Relaxed structures from a DFT study of Cl at the coincidence interface of Rh(111) with O-terminated α-quartz SiO2(0001)

They can include metastable forms and reference structures, such as a clean host or a free molecule. Learned potentials proposed many of the starting structures, and made any amorphous part.

A slab (O48Rh92Si20, net moment 5.1 μB), relaxed in r2SCAN with the first 25 atoms held:
160
Lattice="9.4058 2.3273 0 -6.7184 6.982 0 0 0 39.36" pbc="T T F"
Si 6.759 2.801 15.211
Si -1.368 5.138 15.159
Si 3.538 5.823 15.162
Si 2.086 1.313 15.308
O 3.373 4.377 15.846
O -1.417 3.805 16.044
O 6.399 4.162 15.973
O -1.533 6.417 16.189
O -4.511 6.906 16.183
O 1.36 2.375 16.344
O -0.164 8.589 16.314
O 3.611 6.901 16.414
Rh -2.983 6.443 17.659
Rh 3.714 4.147 17.835
Rh -0.254 1.803 17.93
Rh 5.121 1.808 17.916
Rh 1.062 4.144 17.946
Rh 6.403 4.155 17.924
Rh -0.327 6.392 17.92
Rh 5.032 6.444 17.935
Rh -5.687 6.505 17.917
Rh 1.053 8.769 17.938
Rh 2.431 1.874 18.037
Rh -1.655 4.065 17.965
Rh 2.333 6.461 17.959
O -1.006 1.523 6.528
O 3.761 2.567 6.523
O -4.147 4.901 6.542
O 0.378 6.106 6.501
O 3.2 3.74 7.47
O -4.7 6.049 7.522
O -0.067 7.268 7.524
O -1.515 2.646 7.562
Si 0.858 6.036 8.044
Si -0.589 1.415 8.089
Si 4.128 2.561 8.1
Si -3.802 4.833 8.121
O 2.367 6.279 8.491
O 0.899 1.688 8.588
O 5.587 2.908 8.636
O -2.351 5.138 8.698
O 3.458 1.511 9.124
O 8.158 2.644 9.069
O 0.23 5.002 9.108
O 4.897 6.107 9.117
Si 1.972 1.365 9.744
Si 6.692 2.546 9.749
Si 3.394 5.962 9.692
Si -1.219 4.815 9.793
O 3.217 4.48 10.316
O -4.933 6.852 10.321
O -0.267 8.048 10.335
O -1.295 3.298 10.353
O 3.125 7.012 10.893
O 1.787 2.402 10.977
O 6.606 3.58 10.988
O -1.406 5.823 11.044
Si -5.677 6.044 11.512
Si -2.098 2.581 11.569
Si 2.479 3.739 11.56
Si -0.883 7.245 11.599
O -3.244 3.578 12.082
O 1.358 4.686 12.22
O 2.532 9.23 12.165
O -2.123 8.01 12.3
O 3.555 3.384 12.709
O -4.619 5.715 12.674
O 0.301 7.036 12.68
O -1.088 2.247 12.792
Si -3.704 4.545 13.284
Si -0.313 0.958 13.398
Si 4.353 2.176 13.425
Si 1.046 5.784 13.368
O 5.796 2.666 13.923
O 1.147 1.296 13.987
O -2.452 5.268 13.986
O 2.384 6.271 14.119
O 4.922 5.984 14.36
O 0.097 5.159 14.495
O 8.267 2.674 14.641
O 3.553 1.639 14.726
Rh 5.074 3.373 20.045
Rh 7.77 3.384 20.046
Rh 1.031 5.692 20.044
Rh 1.055 1.027 20.118
Rh 3.756 1.041 20.054
Rh -3.014 3.373 20.059
Rh -0.312 3.372 20.116
Rh 2.404 3.379 20.123
Rh -4.314 5.702 20.07
Rh -1.671 5.695 20.062
Rh 3.727 5.69 20.122
Rh -0.296 8.01 20.128
Rh 2.404 8.038 20.06
Rh -1.639 2.574 22.28
Rh 1.047 2.578 22.288
Rh 3.739 2.573 22.261
Rh 6.426 2.576 22.285
Rh 9.105 2.571 22.257
Rh -2.989 4.916 22.251
Rh -0.308 4.9 22.285
Rh 2.387 4.909 22.286
Rh 5.077 4.901 22.268
Rh -4.326 7.229 22.267
Rh -1.627 7.231 22.296
Rh 1.043 7.224 22.273
Rh 3.732 7.228 22.297
Rh -0.298 1.796 24.473
Rh 2.393 1.799 24.477
Rh 5.074 1.802 24.48
Rh -1.651 4.125 24.47
Rh 1.047 4.128 24.476
Rh 3.737 4.123 24.468
Rh 6.418 4.126 24.47
Rh -5.671 6.456 24.474
Rh -2.989 6.456 24.471
Rh -0.298 6.457 24.481
Rh 2.397 6.459 24.477
Rh 5.078 6.453 24.476
Rh 1.046 8.786 24.475
Rh 1.048 1.032 26.676
Rh 3.737 1.02 26.679
Rh -2.98 3.354 26.675
Rh -0.284 3.359 26.667
Rh 2.39 3.362 26.68
Rh 5.075 3.355 26.677
Rh 7.766 3.356 26.683
Rh -4.331 5.678 26.682
Rh -1.639 5.667 26.661
Rh 1.035 5.694 26.657
Rh 3.73 5.682 26.69
Rh -0.302 8.009 26.697
Rh 2.389 8.013 26.677
Rh -0.297 4.907 28.848
Rh -1.646 2.577 28.857
Rh 1.051 2.578 28.858
Rh 3.739 2.58 28.86
Rh 6.416 2.586 28.867
Rh 9.107 2.579 28.856
Rh -2.987 4.904 28.855
Rh 2.393 4.905 28.856
Rh 5.077 4.9 28.863
Rh -4.327 7.237 28.858
Rh -1.644 7.237 28.86
Rh 1.049 7.236 28.859
Rh 3.736 7.232 28.865
Rh -0.298 1.806 31.006
Rh 2.382 1.798 31.021
Rh -1.639 4.129 31.004
Rh 1.045 4.138 31.003
Rh -5.675 6.457 31.011
Rh -2.981 6.457 31.007
Rh -0.304 6.454 31.006
Rh 2.385 6.457 31.009
Rh 5.074 6.465 31.023
Rh 1.055 8.784 31.022
Rh 5.082 1.736 31.069
Rh 3.671 4.159 31.067
Rh 6.477 4.17 31.072
Rh 5.068 3.354 32.923

A slab (O48Rh92Si20, net moment 5.7 μB), relaxed in r2SCAN with the first 25 atoms held:
160
Lattice="9.4058 2.3273 0 -6.7184 6.982 0 0 0 39.36" pbc="T T F"
Si 6.759 2.801 15.211
Si -1.368 5.138 15.159
Si 3.538 5.823 15.162
Si 2.086 1.313 15.308
O 3.373 4.377 15.846
O -1.417 3.805 16.044
O 6.399 4.162 15.973
O -1.533 6.417 16.189
O -4.511 6.906 16.183
O 1.36 2.375 16.344
O -0.164 8.589 16.314
O 3.611 6.901 16.414
Rh -2.983 6.443 17.659
Rh 3.714 4.147 17.835
Rh -0.254 1.803 17.93
Rh 5.121 1.808 17.916
Rh 1.062 4.144 17.946
Rh 6.403 4.155 17.924
Rh -0.327 6.392 17.92
Rh 5.032 6.444 17.935
Rh -5.687 6.505 17.917
Rh 1.053 8.769 17.938
Rh 2.431 1.874 18.037
Rh -1.655 4.065 17.965
Rh 2.333 6.461 17.959
O -0.386 0.975 6.432
O 3.822 2.582 6.399
O -3.552 4.214 6.518
O 0.433 5.817 6.568
O -4.375 5.252 6.693
O 3.253 3.817 7.263
O 0.117 7.16 7.403
O -2.032 2.537 7.845
Si -0.839 1.428 7.929
Si 3.985 2.57 8.011
Si -3.034 3.777 8.065
Si 1.014 5.982 8.071
O 2.56 6.195 8.402
O 0.533 1.92 8.644
O 5.401 2.802 8.691
O -2.215 4.994 8.735
O 3.131 1.568 8.916
O 7.988 2.551 8.86
O 5.094 5.795 9.001
O 0.373 5.123 9.279
Si 3.598 5.86 9.598
Si 1.707 1.495 9.673
Si 6.619 2.518 9.704
Si -1.099 4.853 9.898
O -5.158 6.975 10.221
O 3.273 4.423 10.278
O -0.272 8.055 10.382
O -1.149 3.356 10.499
O 3.359 6.944 10.769
O 6.652 3.624 10.88
O 1.717 2.476 10.963
O -1.436 5.871 11.098
Si -5.636 6.025 11.428
Si 2.471 3.78 11.537
Si -2.036 2.553 11.586
Si -0.904 7.286 11.652
O -3.196 3.519 12.121
O 1.387 4.79 12.174
O 2.538 9.046 12.219
O -2.152 8.064 12.311
O -4.489 5.748 12.523
O 3.508 3.414 12.725
O -1.066 2.111 12.797
O 0.262 7.077 12.751
Si -3.681 4.56 13.245
Si -0.296 0.829 13.407
Si 4.331 2.224 13.438
Si 1.037 5.81 13.379
O 5.786 2.705 13.923
O 1.157 1.214 13.987
O -2.457 5.282 13.995
O 2.358 6.286 14.156
O 4.887 6.043 14.318
O 0.089 5.122 14.474
O 3.549 1.675 14.744
O 8.268 2.607 14.667
Rh 5.074 3.373 20.045
Rh 7.771 3.383 20.047
Rh 1.03 5.691 20.044
Rh 1.056 1.027 20.119
Rh 3.757 1.04 20.054
Rh -3.014 3.374 20.058
Rh -0.313 3.373 20.117
Rh 2.403 3.378 20.122
Rh -4.314 5.701 20.071
Rh -1.672 5.696 20.061
Rh 3.727 5.69 20.123
Rh -0.295 8.009 20.128
Rh 2.404 8.039 20.059
Rh -1.639 2.572 22.277
Rh 1.047 2.578 22.29
Rh 3.737 2.572 22.26
Rh 6.425 2.576 22.285
Rh 9.105 2.571 22.258
Rh -2.987 4.916 22.253
Rh -0.307 4.899 22.291
Rh 2.388 4.909 22.282
Rh 5.078 4.901 22.266
Rh -4.327 7.228 22.27
Rh -1.629 7.231 22.294
Rh 1.042 7.225 22.275
Rh 3.732 7.227 22.296
Rh -0.297 1.801 24.472
Rh 2.397 1.797 24.478
Rh 5.077 1.798 24.48
Rh -1.649 4.13 24.473
Rh 1.044 4.131 24.477
Rh 3.736 4.122 24.465
Rh 6.418 4.129 24.467
Rh -5.671 6.454 24.472
Rh -2.984 6.454 24.473
Rh -0.299 6.454 24.485
Rh 2.391 6.458 24.476
Rh 5.077 6.454 24.474
Rh 1.044 8.784 24.476
Rh 1.042 1.031 26.669
Rh 3.732 1.026 26.679
Rh -0.295 3.349 26.681
Rh -2.983 3.35 26.663
Rh 2.384 3.362 26.669
Rh 5.075 3.353 26.674
Rh 7.767 3.356 26.672
Rh -4.329 5.68 26.681
Rh -1.636 5.678 26.684
Rh 1.047 5.686 26.676
Rh 3.735 5.681 26.683
Rh -0.293 8.013 26.697
Rh 2.397 8.014 26.669
Rh 2.391 4.907 28.85
Rh -1.642 2.587 28.859
Rh 1.055 2.575 28.859
Rh 3.735 2.573 28.857
Rh 6.418 2.579 28.865
Rh 9.103 2.578 28.854
Rh -2.981 4.908 28.856
Rh -0.298 4.911 28.864
Rh 5.081 4.904 28.851
Rh -4.322 7.233 28.858
Rh -1.641 7.233 28.877
Rh 1.045 7.235 28.861
Rh 3.736 7.235 28.855
Rh -0.296 1.803 31.01
Rh 2.383 1.802 31.018
Rh 5.073 1.902 31.046
Rh -1.638 4.128 31.02
Rh 1.05 4.121 31.013
Rh 3.727 4.138 31.012
Rh 6.429 4.14 31.015
Rh -3.067 6.403 31.043
Rh -0.208 6.414 31.049
Rh 5.071 6.447 31.013
Rh -5.685 6.459 31.012
Rh 2.401 6.459 31.012
Rh 1.049 8.793 31.02
Rh -1.646 7.233 32.865

A slab (ClO48Rh91Si20, net moment 6 μB), relaxed in r2SCAN with the first 25 atoms held:
160
Lattice="9.4058 2.3273 0 -6.7184 6.982 0 0 0 39.36" pbc="T T F"
Si 6.759 2.801 15.211
Si -1.368 5.138 15.159
Si 3.538 5.823 15.162
Si 2.086 1.313 15.308
O 3.373 4.377 15.846
O -1.417 3.805 16.044
O 6.399 4.162 15.973
O -1.533 6.417 16.189
O -4.511 6.906 16.183
O 1.36 2.375 16.344
O -0.164 8.589 16.314
O 3.611 6.901 16.414
Rh -2.983 6.443 17.659
Rh 3.714 4.147 17.835
Rh -0.254 1.803 17.93
Rh 5.121 1.808 17.916
Rh 1.062 4.144 17.946
Rh 6.403 4.155 17.924
Rh -0.327 6.392 17.92
Rh 5.032 6.444 17.935
Rh -5.687 6.505 17.917
Rh 1.053 8.769 17.938
Rh 2.431 1.874 18.037
Rh -1.655 4.065 17.965
Rh 2.333 6.461 17.959
Cl -6.124 6.881 6.186
O -0.648 1.052 6.357
O 3.836 2.576 6.388
O -3.565 4.227 6.529
O 0.451 5.802 6.568
O -4.281 5.327 6.856
O 3.274 3.82 7.24
O 0.145 7.156 7.387
Si -0.87 1.44 7.928
O -2.036 2.563 7.862
Si 3.984 2.567 8.002
Si -3.036 3.804 8.073
Si 1.031 5.978 8.071
O 2.579 6.184 8.399
O 0.505 1.922 8.639
O 5.395 2.79 8.696
O -2.202 5.011 8.743
O 7.986 2.541 8.845
O 3.109 1.578 8.899
O 5.108 5.797 9.022
O 0.385 5.133 9.285
Si 3.608 5.859 9.606
Si 1.685 1.501 9.659
Si 6.622 2.513 9.699
Si -1.088 4.859 9.904
O -5.17 6.982 10.216
O 3.278 4.424 10.284
O -0.263 8.054 10.386
O -1.141 3.363 10.507
O 3.354 6.946 10.771
O 6.664 3.625 10.869
O 1.708 2.481 10.952
O -1.426 5.872 11.108
Si -5.636 6.03 11.425
Si 2.467 3.778 11.535
Si -2.032 2.554 11.584
Si -0.898 7.29 11.657
O -3.195 3.515 12.121
O 1.387 4.792 12.174
O 2.539 9.045 12.223
O -2.149 8.067 12.311
O -4.484 5.75 12.515
O 3.498 3.409 12.727
O -1.068 2.11 12.799
O 0.264 7.083 12.759
Si -3.681 4.561 13.241
Si -0.297 0.829 13.408
Si 4.33 2.224 13.439
Si 1.037 5.811 13.38
O 5.784 2.708 13.924
O 1.157 1.214 13.988
O -2.459 5.281 13.997
O 2.356 6.286 14.16
O 4.885 6.046 14.315
O 0.089 5.12 14.474
O 3.55 1.673 14.746
O 8.268 2.607 14.669
Rh 5.075 3.372 20.043
Rh 7.77 3.383 20.049
Rh 1.03 5.691 20.044
Rh 1.056 1.028 20.119
Rh 3.757 1.039 20.054
Rh -3.014 3.373 20.061
Rh -0.313 3.373 20.116
Rh 2.404 3.378 20.121
Rh -4.314 5.701 20.068
Rh -1.672 5.694 20.062
Rh 3.728 5.689 20.124
Rh -0.295 8.009 20.128
Rh 2.404 8.038 20.059
Rh -1.641 2.572 22.282
Rh 1.046 2.577 22.288
Rh 3.737 2.572 22.257
Rh 6.423 2.576 22.284
Rh 9.104 2.571 22.256
Rh -2.986 4.915 22.257
Rh -0.307 4.898 22.29
Rh 2.388 4.909 22.281
Rh 5.078 4.903 22.27
Rh -4.327 7.227 22.267
Rh -1.629 7.23 22.292
Rh 1.042 7.224 22.274
Rh 3.733 7.228 22.296
Rh -0.297 1.798 24.47
Rh 2.397 1.797 24.481
Rh 5.075 1.796 24.478
Rh -1.643 4.125 24.481
Rh 1.046 4.128 24.473
Rh 3.735 4.121 24.461
Rh 6.412 4.126 24.476
Rh -5.671 6.456 24.469
Rh -2.984 6.454 24.47
Rh -0.3 6.453 24.484
Rh 2.391 6.456 24.473
Rh 5.078 6.462 24.481
Rh 1.044 8.783 24.474
Rh 1.046 1.032 26.67
Rh 3.729 1.026 26.681
Rh -2.984 3.349 26.673
Rh -0.297 3.35 26.674
Rh 2.386 3.355 26.669
Rh 5.077 3.352 26.669
Rh 7.769 3.354 26.668
Rh -4.33 5.679 26.676
Rh -1.638 5.682 26.684
Rh 1.046 5.684 26.671
Rh 3.733 5.679 26.681
Rh -0.296 8.012 26.696
Rh 2.397 8.013 26.665
Rh 9.11 2.587 28.849
Rh 2.391 4.889 28.842
Rh 5.078 4.898 28.842
Rh 3.736 7.234 28.844
Rh -1.638 2.59 28.852
Rh 1.076 2.563 28.886
Rh 3.706 2.555 28.885
Rh 6.413 2.581 28.86
Rh -2.987 4.914 28.852
Rh -0.3 4.906 28.851
Rh -1.66 7.239 28.883
Rh 1.045 7.234 28.852
Rh -4.332 7.264 28.89
Rh -0.306 1.813 30.979
Rh 5.064 1.891 31.027
Rh -1.638 4.141 31.018
Rh 1.064 4.119 30.98
Rh 3.747 4.143 30.983
Rh 6.437 4.139 31.011
Rh -5.706 6.441 30.98
Rh -3.085 6.408 31.026
Rh -0.189 6.391 31.034
Rh 5.061 6.442 31.008
Rh 2.405 6.455 31.009
Rh 1.037 8.796 31.02
Rh -1.64 7.216 32.83
